Relaxed structures from a DFT study of an ordered monolayer of the sulfonic acid C8H18O3S (R-SO3H → RSO3* + H*, R = octyl, H* on a surface anion) on bare monoclinic HfO2(001)

They can include metastable forms, forms that only their symmetry keeps from distorting, and reference structures, such as a clean host or a free molecule. Many lattices were held, and may come from another functional. Learned potentials proposed many of the starting structures, and made any amorphous part.

A slab (8 C, 18 H, 8 Hf, 19 O and 1 S atoms), relaxed in rev-vdW-DF2 with the first 6 atoms held:
54
Lattice="5.0895 0 0 0 5.1842 0 0 0 42" pbc="T T F"
O 4.043 3.686 1
O 1.29 1.035 1.263
Hf 2.806 4.949 1.895
Hf 0.106 2.399 2.099
O 1.55 3.67 2.667
O 3.633 1.3 2.998
O 3.936 3.965 3.576
O 0.864 1.61 4.006
Hf 2.475 2.812 4.465
Hf 4.747 0.221 4.829
O 1.254 4.193 5.28
O 3.179 1.303 5.743
O 3.606 3.847 6.166
O 0.422 0.95 6.696
Hf 2.074 4.961 7.108
Hf 4.304 2.37 7.472
O 0.874 3.524 7.903
O 2.752 1.319 8.367
O 3.199 3.96 8.82
O 5.072 1.603 9.338
Hf 1.637 2.748 9.737
Hf 3.98 0.152 10.159
O 0.513 4.214 10.542
H 1.469 0.233 10.866
O 2.165 0.979 10.856
O 3.077 3.456 11.409
O 4.46 1.476 12.007
S 3.756 2.674 12.559
H 1.69 1.645 12.905
O 4.614 3.537 13.334
C 2.406 2.128 13.583
H 1.952 3.058 13.962
H 3.477 0.374 14.275
H 1.007 0.044 14.537
C 2.84 1.173 14.693
C 1.588 0.557 15.327
H 3.442 1.708 15.45
H 0.932 1.363 15.707
H 0.109 3.567 16.136
H 2.59 3.98 16.103
C 1.883 4.755 16.457
C 0.606 4.092 16.975
H 2.398 0.091 17.288
H 4.985 4.879 17.296
H 4.128 1.959 17.782
H 1.53 2.32 17.816
C 0.828 3.116 18.13
C 4.618 2.481 18.626
H 3.918 3.281 18.931
H 1.324 3.641 18.97
H 0.419 0.69 19.5
C 4.824 1.507 19.784
H 3.873 1.051 20.105
H 0.173 2.017 20.657

A slab (8 C, 18 H, 8 Hf, 19 O and 1 S atoms), relaxed in rev-vdW-DF2 with the first 6 atoms held:
54
Lattice="5.0895 0 0 0 5.1842 0 0 0 42" pbc="T T F"
O 4.043 3.686 1
O 1.29 1.035 1.263
Hf 2.806 4.949 1.895
Hf 0.106 2.399 2.099
O 1.55 3.67 2.667
O 3.633 1.3 2.998
O 3.935 3.965 3.578
O 0.867 1.607 4.003
Hf 2.473 2.813 4.467
Hf 4.747 0.223 4.828
O 1.248 4.188 5.284
O 3.181 1.307 5.744
O 3.603 3.852 6.171
O 0.429 0.96 6.688
Hf 2.07 4.96 7.111
Hf 4.305 2.371 7.471
O 0.866 3.534 7.913
O 2.764 1.307 8.373
O 3.191 3.946 8.831
O 5.082 1.602 9.324
Hf 1.63 2.758 9.751
Hf 3.97 0.168 10.145
O 0.507 4.224 10.553
H 1.467 0.266 10.896
O 2.167 1 10.857
O 3.085 3.464 11.461
O 4.466 1.453 11.961
S 3.657 2.557 12.579
H 0.356 4.056 12.739
O 2.62 2.121 13.484
C 4.844 3.52 13.488
H 0.404 2.754 13.94
H 3.522 5.148 14.074
H 0.857 0.581 14.445
C 4.235 4.445 14.535
C 0.285 0.027 15.213
H 3.673 3.853 15.278
H 0.999 4.486 15.65
H 4.199 1.721 15.883
H 1.568 2.266 16.154
C 4.916 0.993 16.305
C 1.009 1.725 16.942
H 4.357 0.44 17.085
H 1.72 0.979 17.347
H 5.007 3.456 17.654
H 2.376 3.941 17.89
C 0.618 2.697 18.053
C 1.824 3.396 18.681
H 0.057 2.156 18.84
H 2.525 2.632 19.065
H 0.744 5.131 19.445
C 1.444 4.359 19.805
H 2.327 4.872 20.218
H 0.95 3.824 20.632

A slab (8 C, 18 H, 8 Hf, 19 O and 1 S atoms), relaxed in rev-vdW-DF2 with the first 6 atoms held:
54
Lattice="5.0895 0 0 0 5.1842 0 0 0 42" pbc="T T F"
O 4.043 3.686 1
O 1.29 1.035 1.263
Hf 2.806 4.949 1.895
Hf 0.106 2.399 2.099
O 1.55 3.67 2.667
O 3.633 1.3 2.998
O 3.937 3.965 3.575
O 0.863 1.611 4.008
Hf 2.477 2.811 4.464
Hf 4.748 0.22 4.829
O 1.257 4.195 5.275
O 3.178 1.303 5.747
O 3.608 3.845 6.163
O 0.42 0.944 6.698
Hf 2.075 4.956 7.106
Hf 4.303 2.367 7.472
O 0.879 3.513 7.891
O 2.757 1.305 8.378
O 3.198 3.953 8.815
O 5.072 1.609 9.336
Hf 1.632 2.754 9.736
Hf 3.969 0.161 10.149
O 0.511 4.227 10.52
H 1.465 0.255 10.884
O 2.162 0.998 10.876
O 3.076 3.47 11.407
O 4.463 1.482 11.99
S 3.782 2.692 12.542
H 1.625 1.878 12.967
O 4.677 3.559 13.27
C 2.454 2.161 13.626
H 3.254 0.185 13.887
H 2.176 3.074 14.18
C 2.862 0.995 14.523
H 1.93 0.611 14.978
H 4.755 1.827 15.194
C 3.878 1.31 15.624
H 4.815 4.557 15.583
C 4.342 0.035 16.332
H 3.436 2.018 16.352
H 3.46 4.664 16.707
H 1.057 0.92 17.144
H 1.306 3.606 17.241
C 0.224 0.276 17.487
C 0.791 4.158 18.053
H 4.809 0.843 18.293
H 5.047 3.504 18.375
H 2.852 2.488 18.942
H 2.584 5.017 18.905
C 1.757 4.353 19.221
C 2.324 3.034 19.743
H 1.238 4.886 20.039
H 1.521 2.375 20.112
H 3.037 3.191 20.568

A slab (8 C, 18 H, 8 Hf, 19 O and 1 S atoms), relaxed in rev-vdW-DF2 with the first 6 atoms held:
54
Lattice="5.0895 0 0 0 5.1842 0 0 0 42" pbc="T T F"
O 4.043 3.686 1
O 1.29 1.035 1.263
Hf 2.806 4.949 1.895
Hf 0.106 2.399 2.099
O 1.55 3.67 2.667
O 3.633 1.3 2.998
O 3.937 3.966 3.575
O 0.864 1.609 4.009
Hf 2.479 2.807 4.463
Hf 4.748 0.219 4.832
O 1.256 4.189 5.278
O 3.182 1.304 5.745
O 3.612 3.846 6.16
O 0.423 0.941 6.708
Hf 2.074 4.942 7.104
Hf 4.32 2.38 7.473
O 0.884 3.511 7.897
O 2.757 1.306 8.371
O 3.2 3.954 8.815
O 5.038 1.658 9.361
Hf 1.668 2.685 9.746
Hf 3.853 0.229 10.147
O 0.55 4.285 10.576
O 2.196 1.061 10.839
H 1.188 5.013 10.901
O 3.097 3.544 11.408
O 4.489 1.55 12.003
S 3.796 2.753 12.549
H 1.638 1.921 12.93
O 4.677 3.624 13.29
C 2.45 2.217 13.606
H 3.251 0.244 13.885
H 2.153 3.128 14.152
C 2.846 1.053 14.513
H 1.905 0.667 14.95
H 4.722 1.893 15.222
C 3.84 1.368 15.633
H 4.776 4.615 15.593
C 4.298 0.092 16.34
H 3.38 2.07 16.358
H 3.412 4.719 16.707
H 1.01 0.969 17.165
H 1.252 3.655 17.258
C 0.173 0.326 17.502
C 0.734 4.206 18.07
H 4.755 0.894 18.306
H 4.987 3.554 18.387
H 2.522 5.066 18.932
H 2.793 2.536 18.958
C 1.695 4.399 19.242
C 2.263 3.079 19.76
H 1.46 2.417 20.125
H 1.171 4.927 20.06
H 2.975 3.234 20.587

A slab (16 C, 36 H, 24 Hf, 54 O and 2 S atoms), relaxed in rev-vdW-DF2 with the first 18 atoms held:
132
Lattice="-10.179 5.1842 0 -5.0895 -5.1842 0 0 0 42" pbc="T T F"
O -11.226 -1.498 1
O -6.136 -1.498 1
O -11.226 3.686 1
O -13.978 1.035 1.263
O -8.889 1.035 1.263
O -3.799 1.035 1.263
Hf -12.462 -0.235 1.895
Hf -7.373 -0.235 1.895
Hf -2.283 -0.235 1.895
Hf -4.983 -2.785 2.099
Hf -10.072 2.399 2.099
Hf -4.983 2.399 2.099
O -8.629 -1.515 2.667
O -3.539 -1.515 2.667
O -8.629 3.67 2.667
O -6.546 -3.885 2.998
O -11.635 1.299 2.998
O -6.546 1.299 2.998
O -11.338 -1.223 3.584
O -6.245 -1.213 3.554
O -11.332 3.96 3.595
O -4.22 -3.582 4.018
O -9.308 1.583 4.003
O -4.205 1.595 3.958
Hf -7.7 -2.375 4.443
Hf -2.612 -2.375 4.485
Hf -7.701 2.789 4.469
Hf -5.412 -4.976 4.835
Hf -10.534 0.216 4.845
Hf -5.438 0.248 4.804
O -8.963 -1.049 5.322
O -3.841 -0.975 5.266
O -8.939 4.146 5.304
O -6.967 -3.875 5.713
O -7.017 1.284 5.748
O -12.098 1.289 5.759
O -6.56 -1.333 6.1
O -11.665 -1.351 6.176
O -1.508 -1.358 6.219
O -4.605 1.086 6.584
O -4.663 -4.266 6.727
O -9.757 0.957 6.701
Hf -3.006 -0.127 7.041
Hf -13.232 -0.327 7.136
Hf -8.104 -0.239 7.088
Hf -5.802 -2.743 7.433
Hf -11.003 2.305 7.528
Hf -5.849 2.413 7.549
O -4.201 -1.496 7.897
O -9.394 3.482 7.955
O -9.348 -1.522 8.099
O -7.344 -3.841 8.325
O -12.63 1.276 8.37
O -7.432 1.267 8.385
O -6.889 -1.282 8.656
O -12.063 -1.332 8.83
O -1.79 -1.226 8.984
O -4.907 1.473 9.18
O -5.052 -3.395 9.372
O -10.277 1.447 9.437
Hf -8.367 -2.561 9.659
Hf -3.576 -2.081 9.835
Hf -8.572 2.602 9.825
Hf -6.259 0.193 10.034
Hf -0.663 0.076 10.067
Hf -11.939 0.397 10.129
O -14.011 -0.57 10.325
O -4.671 -0.797 10.794
O -7.338 -3.998 10.896
O -7.273 1.632 10.938
O -7.666 -1.085 10.989
O -12.802 1.879 11.06
O -9.727 -2.591 11.464
O -11.163 -0.65 11.788
H -2.515 1.047 11.823
H -8.038 -0.898 11.881
O -9.675 2.511 11.853
O -0.896 -0.66 12.03
S -10.271 -1.651 12.477
S -10.196 3.529 12.801
H -7.033 2.228 12.896
H -12.086 2.224 13.134
O -9.234 -0.984 13.253
H -4.819 0.923 13.317
C -6.209 2.565 13.545
O -9.201 4.196 13.609
C -11.378 2.695 13.837
H -7.093 0.045 13.865
C -5.424 1.382 14.12
H -10.055 1.022 14.193
H -4.963 -1.286 14.326
H -6.593 3.261 14.305
H -1.716 -1.684 14.384
H -7.189 -2.351 14.578
C -6.377 0.314 14.66
H -12.422 0.361 14.715
C -10.717 1.686 14.773
H -4.724 1.725 14.901
C -5.648 -0.946 15.128
H -5.135 -3.666 15.304
H -2.259 0.395 15.373
C -6.606 -2.084 15.481
H -6.986 0.726 15.486
C -11.786 0.846 15.479
H -10.088 2.213 15.51
H -10.433 -0.8 15.849
C -5.903 -3.325 16.026
H -5.009 -0.708 16.001
H -12.463 1.506 16.057
H -7.799 3.648 16.1
H -7.348 -1.726 16.222
C -1.769 0.701 16.318
H -10.407 4.347 16.324
C -11.199 -0.223 16.404
C -12.267 -1.177 16.944
H -5.359 -3.06 16.954
C -1.065 -0.496 16.955
H -2.584 1.053 16.98
H -1.752 -1.346 17.106
H -5.875 2.284 17.05
H -10.661 0.256 17.244
H -8.284 1.514 17.225
H -12.962 -0.62 17.602
C -6.615 2.8 17.695
H -0.647 -0.227 17.939
H -6.432 0.02 18.093
C -7.693 1.799 18.116
H -11.143 -2.046 18.586
C -7.125 0.543 18.774
H -8.404 2.295 18.803
H -7.921 -0.167 19.05
H -6.565 0.791 19.69

A slab (16 C, 36 H, 24 Hf, 54 O and 2 S atoms), relaxed in rev-vdW-DF2 with the first 18 atoms held:
132
Lattice="-10.179 5.1842 0 -5.0895 -5.1842 0 0 0 42" pbc="T T F"
O -11.226 -1.498 1
O -6.136 -1.498 1
O -11.226 3.686 1
O -13.978 1.035 1.263
O -8.889 1.035 1.263
O -3.799 1.035 1.263
Hf -12.462 -0.235 1.895
Hf -7.373 -0.235 1.895
Hf -2.283 -0.235 1.895
Hf -4.983 -2.785 2.099
Hf -10.072 2.399 2.099
Hf -4.983 2.399 2.099
O -8.629 -1.515 2.667
O -3.539 -1.515 2.667
O -8.629 3.67 2.667
O -6.546 -3.885 2.998
O -11.635 1.299 2.998
O -6.546 1.299 2.998
O -11.333 -1.218 3.584
O -6.248 -1.215 3.558
O -11.336 3.959 3.592
O -4.217 -3.582 4.004
O -9.31 1.584 4.011
O -4.212 1.598 3.967
Hf -7.7 -2.38 4.449
Hf -2.614 -2.375 4.481
Hf -7.695 2.787 4.466
Hf -5.412 -4.97 4.823
Hf -5.44 0.24 4.807
Hf -10.528 0.213 4.853
O -8.962 -1.048 5.332
O -3.841 -0.978 5.267
O -8.934 4.152 5.287
O -6.974 -3.891 5.708
O -7.019 1.275 5.74
O -12.097 1.287 5.762
O -6.564 -1.348 6.108
O -11.661 -1.356 6.167
O -1.509 -1.366 6.216
O -4.612 1.07 6.598
O -4.648 -4.243 6.687
O -9.764 0.955 6.74
Hf -13.219 -0.297 7.104
Hf -8.091 -0.247 7.095
Hf -3.013 -0.147 7.058
Hf -5.822 -2.773 7.448
Hf -11.015 2.329 7.528
Hf -5.81 2.421 7.543
O -4.22 -1.519 7.897
O -9.405 3.524 7.919
O -9.34 -1.517 8.102
O -7.399 -3.823 8.302
O -12.603 1.269 8.377
O -7.409 1.276 8.375
O -6.885 -1.273 8.683
O -12.062 -1.297 8.807
O -1.832 -1.225 8.961
O -4.943 1.51 9.225
O -5.024 -3.501 9.33
O -10.284 1.551 9.551
Hf -8.368 -2.567 9.708
Hf -8.506 2.631 9.709
Hf -3.616 -2.123 9.83
Hf -0.691 -0.001 10.117
Hf -6.296 0.211 10.071
Hf -11.914 0.409 10.152
O -8.966 4.481 10.448
O -4.722 -0.834 10.773
O -7.234 -3.887 10.879
O -7.731 -1.037 10.998
O -7.381 1.651 10.975
O -12.868 1.82 11.061
O -9.715 -2.648 11.541
O -11.116 -0.669 11.754
H -7.308 -3.891 11.885
H -8.081 -0.856 11.903
O -1.163 -0.927 11.914
S -10.254 -1.661 12.512
H -7.176 2.488 13.057
H -5.474 0.663 13.185
H -3.405 -1.557 13.339
O -9.227 -0.964 13.271
S -1.31 -0.492 13.389
O -1.853 0.878 13.416
H -12.225 1.601 13.579
C -6.24 2.64 13.615
C -2.579 -1.548 14.069
C -5.641 1.306 14.067
O -10.249 4.485 14.094
H -11.493 -1.846 14.452
H -6.071 -1.407 14.48
H -4.653 1.462 14.536
C -12.292 2.241 14.474
H -7.617 0.603 14.585
H -13.034 -0.406 14.919
H -11.283 2.303 14.918
H -2.91 -0.97 14.95
C -6.608 0.62 15.038
H -4.119 -3.504 15.081
C -6.211 -0.811 15.403
C -13.271 1.641 15.489
H -8.224 -1.499 15.722
H -6.655 -3.505 15.818
C -12.952 0.191 15.844
H -5.235 -0.808 15.928
H -6.693 1.225 15.959
H -8.806 2.824 16.01
H -11.907 0.109 16.202
C -7.269 -1.485 16.28
H -3.092 -2.921 16.405
H -14.945 -0.134 16.582
C -6.916 -2.908 16.711
H -3.858 1.548 16.804
C -13.914 -0.39 16.881
C -8.717 3.276 17.017
H -2.307 -0.458 17.088
H -9.69 0.658 17.076
H -7.447 -0.865 17.179
H -6.012 -2.891 17.35
H -7.712 3.002 17.395
C -8.058 -3.596 17.463
H -10.783 2.916 17.516
H -13.742 0.09 17.865
C -2.614 0.179 17.935
C -9.786 2.665 17.924
C -9.656 1.149 18.063
H -8.353 -2.977 18.33
H -3.464 -0.313 18.434
H -8.696 0.876 18.532
H -1.77 0.197 18.644
H -10.463 0.723 18.679
H -9.739 3.138 18.923

A slab (16 C, 36 H, 24 Hf, 54 O and 2 S atoms), relaxed in rev-vdW-DF2 with the first 18 atoms held:
132
Lattice="-10.179 5.1842 0 -5.0895 -5.1842 0 0 0 42" pbc="T T F"
O -11.226 -1.498 1
O -6.136 -1.498 1
O -11.226 3.686 1
O -13.978 1.035 1.263
O -8.889 1.035 1.263
O -3.799 1.035 1.263
Hf -12.462 -0.235 1.895
Hf -7.373 -0.235 1.895
Hf -2.283 -0.235 1.895
Hf -4.983 -2.785 2.099
Hf -10.072 2.399 2.099
Hf -4.983 2.399 2.099
O -8.629 -1.515 2.667
O -3.539 -1.515 2.667
O -8.629 3.67 2.667
O -6.546 -3.885 2.998
O -11.635 1.299 2.998
O -6.546 1.299 2.998
O -11.333 -1.216 3.578
O -6.248 -1.225 3.586
O -11.335 3.968 3.581
O -4.219 -3.586 3.998
O -9.316 1.614 4.003
O -4.216 1.601 3.996
Hf -7.707 -2.373 4.476
Hf -2.611 -2.382 4.464
Hf -7.711 2.82 4.463
Hf -5.432 -4.958 4.834
Hf -10.523 0.229 4.831
Hf -5.433 0.226 4.819
O -8.919 -0.979 5.278
O -3.858 -1.026 5.29
O -8.933 4.189 5.292
O -12.084 1.31 5.749
O -6.987 1.315 5.726
O -6.994 -3.877 5.752
O -11.662 -1.32 6.16
O -6.577 -1.33 6.206
O -1.487 -1.337 6.173
O -4.646 -4.207 6.694
O -9.743 0.967 6.693
O -4.644 0.975 6.654
Hf -3.042 -0.255 7.092
Hf -13.197 -0.236 7.128
Hf -8.105 -0.211 7.117
Hf -5.85 2.395 7.432
Hf -5.861 -2.819 7.499
Hf -10.95 2.376 7.493
O -9.293 -1.643 7.879
O -9.298 3.526 7.926
O -4.283 -1.601 7.966
O -7.397 1.35 8.331
O -7.425 -3.922 8.382
O -12.467 1.267 8.393
O -1.95 -1.258 8.804
O -12.039 -1.244 8.84
O -6.99 -1.237 8.938
O -5.084 -3.614 9.335
O -5.006 1.568 9.255
O -10.177 1.636 9.364
Hf -8.513 -2.463 9.732
Hf -3.518 -2.405 9.838
Hf -8.458 2.654 9.755
Hf -1.255 0.205 10.066
Hf -6.105 0.225 10.175
Hf -11.429 0.268 10.155
O -9.618 4.31 10.547
O -9.566 -0.872 10.595
O -4.732 -1.106 10.734
H -8.897 -0.101 10.8
O -7.859 0.994 10.813
H -14.069 -0.142 10.852
O -13.062 1.121 10.879
O -7.488 -3.647 10.967
O -1.973 -1.519 11.417
O -7.056 3.556 11.419
O -5.536 1.642 11.912
O -10.718 1.696 11.982
S -6.316 2.757 12.534
S -11.411 2.89 12.543
H -8.428 1.753 12.853
H -13.419 1.785 12.958
H -7.852 -0.572 13.127
O -10.597 -1.55 13.342
H -6.082 -0.459 13.326
O -10.543 3.775 13.283
H -7.37 -3.096 13.434
C -7.644 2.097 13.54
C -12.721 2.325 13.614
C -7.046 -0.404 13.866
H -5.705 -2.864 13.968
H -3.019 -1.941 13.993
H -8.003 2.993 14.07
C -6.752 -2.897 14.329
H -11.47 0.69 14.281
C -7.222 0.982 14.5
H -13.906 0.127 14.562
H -3.729 0.401 14.617
C -12.184 1.412 14.718
C -7.108 -1.525 14.907
H -1.274 0.251 14.953
H -6.317 1.272 15.063
H -8.039 0.92 15.243
C -6.914 -4.051 15.325
H -8.127 -1.544 15.338
C -13.335 0.634 15.364
H -11.634 2.005 15.469
C -3.279 0.726 15.576
H -6.419 -1.294 15.744
H -3.865 -3.851 15.845
H -12.036 -0.998 15.931
H -3.869 1.601 15.906
H -9.345 3.381 15.861
H -6.442 -3.776 16.29
H -2.819 -1.279 16.319
C -12.867 -0.415 16.376
C -3.396 -0.387 16.62
H -4.44 -0.699 16.778
C -8.902 3.812 16.78
H -9.802 1.208 16.87
H -12.446 0.08 17.272
H -7.534 2.213 17.285
H -9.721 4.38 17.262
H -2.995 -0.056 17.592
C -8.452 2.674 17.698
C -9.519 1.591 17.869
H -8.171 -0.062 18.32
H -10.436 2.044 18.29
C -9.065 0.424 18.745
H -8.169 3.078 18.688
H -9.85 -0.343 18.836
H -8.808 0.764 19.761
